Relaxed structures: P4/nmm WO3(001) on R-3c LaAlO3(01-12)

1 cell of WO3(001) on 1 of LaAlO3(01-12), with [010] along [01-1-1]; the film is strained by +0.9% and +0.7% in the plane and +0.2% along its normal. The learned potential PET-MAD placed the film on the substrate, for up to three pairs of terminations. DFT then relaxed up to 6 Å on each side of the interface, with the rest of the substrate held and the rest of the film rigid, and the same atoms of each slab alone.

The interface (10 Al, 10 La, 66 O and 12 W atoms), relaxed in r2SCAN+rVV10:
98
Lattice="5.3394 0 0 0 5.3496 0 0 0 56" pbc="T T F"
O 5.307 0.325 6.743
La 5.307 2.429 7.015
O 1.272 3.896 8.536
O 3.967 3.921 8.526
Al 5.299 5.266 8.535
O 1.316 1.389 8.777
O 3.975 1.41 8.779
Al 2.634 2.71 8.86
La 2.624 0.03 10.475
O 5.309 5.194 10.507
La 5.296 2.684 10.6
O 2.642 2.849 10.628
O 3.899 1.262 12.348
O 1.229 1.413 12.348
Al 5.309 0 12.455
Al 2.639 2.675 12.455
O 4.049 3.937 12.561
O 1.38 4.087 12.561
La 2.644 0 14.344
O 5.314 0.15 14.344
O 2.644 2.524 14.344
La 5.314 2.675 14.344
O 1.239 3.937 16.128
O 3.909 4.087 16.128
Al 5.319 0 16.234
Al 2.649 2.675 16.234
O 1.39 1.262 16.34
O 4.06 1.413 16.34
La 2.654 0 18.123
La 5.324 2.675 18.123
O 2.654 2.825 18.123
O 5.324 5.199 18.123
O 3.919 1.262 19.907
O 1.249 1.413 19.907
Al 2.66 2.678 20.005
Al 5.328 5.343 20.012
O 4.065 3.938 20.098
O 1.401 4.089 20.119
La 5.338 2.665 21.84
O 5.32 0.112 21.905
O 2.666 2.551 21.892
La 2.669 5.338 21.994
Al 2.663 2.655 23.743
O 1.276 3.956 23.713
O 4.023 3.985 23.721
Al 5.336 0.014 23.797
O 1.305 1.363 23.839
O 4.054 1.394 23.851
La 5.332 2.705 25.379
O 2.656 2.755 25.744
O 0.011 5.27 25.866
W 2.672 2.844 27.547
O 3.761 1.153 27.635
O 1.083 1.635 27.629
O 4.275 3.724 27.677
O 1.591 4.255 27.73
W 5.285 0.158 27.763
O 2.661 2.597 29.551
O 5.317 5.331 29.564
W 2.658 2.598 31.308
O 3.975 1.25 31.501
O 1.306 1.281 31.497
O 4.006 3.926 31.499
O 1.336 3.953 31.5
W 5.327 5.276 31.765
O 2.658 2.603 33.423
O 5.327 5.278 33.501
W 2.658 2.601 35.159
O 3.975 1.25 35.428
O 1.306 1.281 35.423
O 4.006 3.926 35.425
O 1.336 3.953 35.427
W 5.327 5.276 35.692
O 2.658 2.603 37.35
O 5.327 5.278 37.428
W 2.658 2.601 39.086
O 3.975 1.25 39.355
O 1.306 1.281 39.35
O 4.006 3.926 39.352
O 1.336 3.953 39.354
W 5.327 5.276 39.619
O 2.658 2.603 41.277
O 5.327 5.278 41.355
W 2.658 2.601 43.013
O 3.975 1.25 43.282
O 1.306 1.281 43.277
O 4.006 3.926 43.279
O 1.336 3.953 43.28
W 5.327 5.276 43.545
O 2.656 2.607 45.251
O 5.328 5.274 45.294
W 2.699 2.599 46.967
O 3.951 1.292 47.348
O 1.331 1.295 47.384
O 1.316 3.903 47.392
O 3.933 3.934 47.356
W 0.041 5.273 47.637
O 5.309 5.279 49.319

The strained slab of P4/nmm WO3(001) alone (36 O and 12 W atoms), relaxed in r2SCAN+rVV10:
48
Lattice="5.3394 0 0 0 5.3496 0 0 0 38.4" pbc="T T F"
O 2.631 2.595 7.311
W 2.714 2.594 8.991
O 3.99 1.22 9.236
O 3.988 3.969 9.236
O 1.267 1.241 9.286
O 1.266 3.944 9.287
W 0.031 5.268 9.661
O 2.666 2.594 11.296
O 5.323 5.269 11.383
W 2.665 2.592 13.037
O 3.982 1.241 13.315
O 1.312 1.272 13.31
O 1.343 3.944 13.313
O 4.012 3.917 13.312
W 5.334 5.267 13.578
O 2.664 2.594 15.236
O 5.334 5.269 15.315
W 2.664 2.592 16.973
O 3.982 1.241 17.241
O 1.312 1.272 17.237
O 1.343 3.944 17.24
O 4.012 3.917 17.239
W 5.334 5.267 17.505
O 2.664 2.594 19.163
O 5.334 5.269 19.241
W 2.664 2.592 20.899
O 3.982 1.241 21.168
O 1.312 1.272 21.163
O 1.343 3.944 21.167
O 4.012 3.917 21.166
W 5.334 5.267 21.432
O 2.664 2.594 23.09
O 5.334 5.269 23.168
W 2.664 2.592 24.826
O 3.982 1.241 25.095
O 1.312 1.272 25.09
O 1.343 3.944 25.094
O 4.012 3.917 25.092
W 5.334 5.267 25.359
O 2.663 2.598 27.065
O 5.335 5.265 27.107
W 2.706 2.591 28.78
O 1.337 1.286 29.198
O 3.958 1.283 29.161
O 1.322 3.894 29.205
O 3.94 3.925 29.169
W 0.048 5.264 29.45
O 5.315 5.27 31.132
